Relaxed structures: P63/mmc Cr2AlC(10-10) on Fm-3m Cu(100)

2 cells of Cr2AlC(10-10) on 11 of Cu(100), with [1-210] along [01-3]; the film is strained by +1.6% and −3.1% in the plane and +1.1% along its normal. The learned potential PET-MAD placed the film on the substrate, for up to three pairs of terminations. DFT then relaxed up to 6 Å on each side of the interface, with the rest of the substrate held and the rest of the film rigid, and the same atoms of each slab alone.

The interface (20 Al, 20 C, 40 Cr and 77 Cu atoms), relaxed in r2SCAN+rVV10:
157
Lattice="2.5239 5.0479 0 -10.0957 7.5718 0 0 0 38.4" pbc="T T F"
Cu -2.524 2.523 7.074
Cu 0 2.523 7.074
Cu -5.048 5.047 7.074
Cu -2.524 5.047 7.074
Cu 0 5.047 7.074
Cu 2.524 5.047 7.074
Cu -7.572 7.571 7.074
Cu -5.048 7.571 7.074
Cu -2.524 7.57 7.074
Cu -7.572 10.095 7.074
Cu -5.048 10.095 7.074
Cu -1.263 1.261 8.791
Cu -3.787 3.785 8.791
Cu -1.263 3.784 8.791
Cu 1.261 3.784 8.791
Cu -6.31 6.308 8.791
Cu -3.787 6.308 8.791
Cu -1.263 6.308 8.791
Cu -8.834 8.832 8.791
Cu -6.31 8.832 8.791
Cu -3.787 8.832 8.791
Cu -6.31 11.356 8.791
Cu 0.001 0.001 10.569
Cu -2.523 2.525 10.569
Cu 0.001 2.525 10.569
Cu -5.047 5.049 10.569
Cu -2.523 5.049 10.569
Cu 0.001 5.049 10.569
Cu -7.571 7.573 10.569
Cu -5.047 7.573 10.569
Cu -2.523 7.573 10.569
Cu -7.571 10.097 10.569
Cu -5.047 10.097 10.569
Cu -1.262 1.262 12.323
Cu -3.786 3.786 12.323
Cu -1.262 3.786 12.323
Cu 1.262 3.786 12.323
Cu -6.31 6.31 12.323
Cu -3.786 6.31 12.323
Cu -1.262 6.31 12.323
Cu -8.834 8.834 12.323
Cu -6.31 8.834 12.323
Cu -3.786 8.834 12.323
Cu -6.31 11.358 12.323
Cu -2.524 2.524 14.066
Cu 0.104 2.486 14.074
Cu 0.082 5.029 14.052
Cu -5.149 5.131 14.095
Cu -2.607 5.068 14.051
Cu -2.63 7.611 14.074
Cu -5.129 7.668 14.133
Cu -7.492 10.003 14.133
Cu -7.473 12.539 14.094
Cu -7.561 7.55 14.154
Cu -5.061 10.121 14.155
Cu -1.11 1.213 15.695
Cu -3.937 3.836 15.692
Cu -1.21 3.828 15.651
Cu -1.318 6.271 15.651
Cu 1.456 3.648 15.848
Cu -3.988 6.453 15.848
Cu -6.373 6.386 16.039
Cu -6.255 11.29 16.04
Cu -8.735 8.701 16.053
Cu -3.884 8.974 16.052
Cu -6.309 8.838 16.158
Cu -2.525 2.525 17.141
Cu 0.224 5.019 17.279
Cu -2.756 5.083 17.278
Cu -0.066 2.574 17.412
Cu -2.462 7.527 17.409
Cu -5.326 5.259 17.956
Cu -9.826 7.376 17.956
Cu -7.255 7.509 18.041
Cu -5.367 10.175 18.041
Cu -4.749 7.779 18.214
Cu -7.874 9.906 18.21
Al -1.749 3.827 18.925
Al -0.79 6.276 18.923
Cr -0.682 1.657 19.529
Cr -4.384 3.4 19.528
Cr 0.664 4.192 19.54
Cr -3.203 5.912 19.54
C 1.062 2.429 20.02
C 2.348 4.963 20.017
C -4.887 5.142 20.018
C -3.601 7.675 20.022
Cr -5.103 6.797 20.968
Cr -8.812 8.361 20.964
Cr -3.826 9.317 20.964
Cr -7.536 10.881 20.97
Al -2.534 2.529 21.134
Al -1.271 5.054 21.171
Al -7.581 6.315 21.706
Al -6.319 8.839 21.708
Cr 0.042 2.949 21.78
Cr -3.849 4.634 21.785
Cr 1.306 5.472 21.782
Cr -2.585 7.158 21.782
C 0.369 1.236 22.586
C 1.628 3.758 22.589
C -4.172 6.348 22.59
C -2.912 8.87 22.587
Cr -5.724 5.521 23.444
Cr -9.439 7.109 23.443
Cr -4.462 8.044 23.443
Cr -8.177 9.634 23.442
Al -1.906 3.786 23.451
Al -0.638 6.322 23.451
Cr -0.626 1.713 24.216
Cr -4.443 3.346 24.219
Cr 0.633 4.238 24.215
Cr -3.178 5.869 24.217
Al -6.951 7.578 24.242
Al -5.688 10.102 24.242
C 0.937 2.53 25.062
C -4.744 5.052 25.065
C 2.199 5.054 25.062
C -3.482 7.576 25.065
Al -2.532 2.533 25.85
Al -1.27 5.057 25.85
Cr -5.062 6.764 25.875
Cr -8.841 8.391 25.873
Cr -3.8 9.288 25.875
Cr -7.579 10.915 25.873
Cr -0.048 3.001 26.66
Cr -3.76 4.583 26.665
Cr 1.214 5.525 26.66
Al -7.577 6.319 26.678
Cr -2.498 7.107 26.665
Al -6.314 8.843 26.678
C 0.265 1.293 27.494
C 1.527 3.817 27.494
C -4.072 6.292 27.495
C -2.81 8.816 27.495
Cr -5.657 5.486 28.327
Cr -9.501 7.148 28.318
Cr -4.395 8.009 28.327
Cr -8.239 9.672 28.318
Al -1.902 3.795 28.387
Al -0.64 6.319 28.387
Cr -0.61 1.731 29.106
Cr 0.652 4.255 29.106
Cr -3.194 5.855 29.103
Al -6.942 7.581 29.054
Cr -1.932 8.379 29.103
Al -5.68 10.105 29.054
C 0.859 2.607 30.066
C -4.657 4.975 30.07
C 2.121 5.131 30.066
C -3.395 7.499 30.07
Cr -5.108 6.751 30.519
Cr -8.785 8.402 30.515
Cr -3.846 9.275 30.519
Cr -7.523 10.926 30.515
Al -7.579 6.318 31.431
Al -6.317 8.842 31.431

The strained slab of P63/mmc Cr2AlC(10-10) alone (20 Al, 20 C and 40 Cr atoms), relaxed in r2SCAN+rVV10:
80
Lattice="2.5239 5.0479 0 -10.0957 7.5718 0 0 0 25.92" pbc="T T F"
Al -1.909 3.794 6.48
Al -0.647 6.318 6.48
Cr -0.714 1.725 7.456
Cr -4.365 3.338 7.457
Cr 0.548 4.249 7.456
Cr -3.103 5.862 7.457
C 0.99 2.477 7.919
C 2.252 5.001 7.919
C -4.807 5.11 7.921
C -3.545 7.634 7.921
Al -2.539 2.533 8.948
Al -1.277 5.056 8.948
Cr -5.021 6.765 8.873
Cr -8.893 8.395 8.873
Cr -3.759 9.289 8.873
Cr -7.63 10.918 8.873
Al -7.587 6.318 9.564
Al -6.325 8.842 9.564
Cr 0.003 2.97 9.691
Cr -3.821 4.618 9.693
Cr 1.265 5.494 9.691
Cr -2.559 7.142 9.693
C 0.344 1.247 10.499
C 1.606 3.771 10.499
C -4.162 6.341 10.501
C -2.901 8.864 10.501
Al -1.908 3.795 11.325
Al -0.647 6.319 11.325
Cr -9.45 7.115 11.348
Cr -8.188 9.639 11.348
Cr -5.726 5.519 11.35
Cr -4.464 8.043 11.35
Cr -0.64 1.72 12.129
Cr -4.441 3.343 12.131
Cr 0.622 4.244 12.129
Cr -3.179 5.867 12.131
Al -6.957 7.58 12.135
Al -5.695 10.104 12.135
C 0.931 2.532 12.965
C -4.75 5.054 12.968
C 2.193 5.056 12.965
C -3.488 7.578 12.968
Al -2.538 2.535 13.753
Al -1.276 5.059 13.753
Cr -5.068 6.766 13.778
Cr -8.847 8.393 13.776
Cr -3.806 9.29 13.778
Cr -7.585 10.917 13.776
Cr -0.054 3.003 14.563
Cr -3.766 4.585 14.568
Cr 1.208 5.527 14.563
Al -7.583 6.321 14.581
Cr -2.504 7.109 14.568
Al -6.321 8.845 14.581
C 0.259 1.296 15.397
C 1.521 3.82 15.397
C -4.078 6.294 15.398
C -2.816 8.818 15.398
Cr -5.663 5.488 16.23
Cr -9.507 7.15 16.221
Cr -4.401 8.012 16.23
Cr -8.245 9.674 16.221
Al -1.908 3.797 16.29
Al -0.646 6.321 16.29
Cr -0.616 1.733 17.009
Cr 0.646 4.257 17.009
Cr -3.2 5.857 17.006
Al -6.948 7.583 16.957
Cr -1.938 8.381 17.006
Al -5.686 10.107 16.957
C 0.853 2.609 17.969
C -4.663 4.977 17.973
C 2.115 5.133 17.969
C -3.401 7.501 17.973
Cr -5.114 6.753 18.422
Cr -8.791 8.405 18.418
Cr -3.852 9.277 18.422
Cr -7.529 10.928 18.418
Al -7.586 6.32 19.334
Al -6.324 8.844 19.334
